Relaxed structures: Fm-3m NbN(100) on P3121 Te(10-10)

8 cells of NbN(100) on 3 of Te(10-10), with [001] along [1-210]; the film is strained by +1.4% and +1.3% in the plane and −0.2% along its normal. The learned potential PET-MAD placed the film on the substrate, for up to three pairs of terminations. DFT then relaxed up to 6 Å on each side of the interface, with the rest of the substrate held and the rest of the film rigid, and the same atoms of each slab alone.

The strained slab of Fm-3m NbN(100) alone (48 N and 48 Nb atoms), relaxed in r2SCAN+rVV10:
96
Lattice="4.4666 0 0 0 17.851 0 0 0 25.6" pbc="T T F"
N 2.859 1.933 7.204
N 0.626 4.128 7.202
N 2.867 6.396 7.206
N 0.633 8.592 7.206
N 2.859 10.859 7.203
N 0.626 13.054 7.202
N 2.867 15.322 7.206
N 0.633 17.518 7.206
Nb 0.603 1.869 7.491
Nb 2.836 4.193 7.49
Nb 0.657 6.329 7.491
Nb 2.89 8.658 7.491
Nb 0.603 10.794 7.49
Nb 2.836 13.119 7.49
Nb 0.657 15.254 7.491
Nb 2.89 17.583 7.491
Nb 2.967 1.799 9.486
N 0.738 2.043 9.529
N 2.97 4.021 9.529
Nb 0.733 4.264 9.485
Nb 2.759 6.263 9.488
N 0.522 6.506 9.53
N 2.755 8.484 9.53
Nb 0.526 8.727 9.488
Nb 2.966 10.725 9.485
N 0.737 10.968 9.529
N 2.97 12.947 9.529
Nb 0.732 13.189 9.485
Nb 2.76 15.188 9.488
N 0.522 15.431 9.53
N 2.755 17.41 9.53
Nb 0.526 17.653 9.488
Nb 0.485 1.791 11.703
N 2.728 2.031 11.664
N 0.495 4.035 11.664
Nb 2.719 4.275 11.704
Nb 0.777 6.254 11.704
N 3 6.494 11.665
N 0.766 8.498 11.665
Nb 3.009 8.737 11.706
Nb 0.485 10.717 11.703
N 2.728 10.956 11.664
N 0.494 12.961 11.664
Nb 2.718 13.2 11.705
Nb 0.778 15.179 11.704
N 3 15.419 11.665
N 0.766 17.423 11.665
Nb 3.009 17.663 11.706
N 0.626 1.911 13.845
Nb 2.86 1.911 13.845
Nb 0.626 4.142 13.845
N 2.86 4.142 13.845
N 0.626 6.373 13.845
Nb 2.86 6.373 13.845
Nb 0.626 8.605 13.845
N 2.86 8.605 13.845
N 0.626 10.836 13.845
Nb 2.86 10.836 13.845
Nb 0.626 13.068 13.845
N 2.86 13.068 13.845
N 0.626 15.299 13.845
Nb 2.86 15.299 13.845
Nb 0.626 17.53 13.845
N 2.86 17.53 13.845
N 2.868 1.919 16.001
N 0.634 4.15 16.001
N 2.868 6.382 16.001
N 0.634 8.613 16.001
N 2.868 10.845 16.001
N 0.634 13.076 16.001
N 2.868 15.307 16.001
N 0.634 17.539 16.001
Nb 0.635 1.919 16.169
Nb 2.868 4.15 16.169
Nb 0.635 6.382 16.169
Nb 2.868 8.613 16.169
Nb 0.635 10.845 16.169
Nb 2.868 13.076 16.169
Nb 0.635 15.307 16.169
Nb 2.868 17.539 16.169
Nb 2.867 1.916 18.09
Nb 0.633 4.147 18.09
Nb 2.867 6.379 18.09
Nb 0.633 8.61 18.09
Nb 2.867 10.841 18.09
Nb 0.633 13.073 18.09
Nb 2.867 15.304 18.09
Nb 0.633 17.535 18.09
N 0.635 1.917 18.36
N 2.868 4.148 18.36
N 0.635 6.379 18.36
N 2.868 8.611 18.36
N 0.635 10.842 18.36
N 2.868 13.073 18.36
N 0.635 15.305 18.36
N 2.868 17.536 18.36
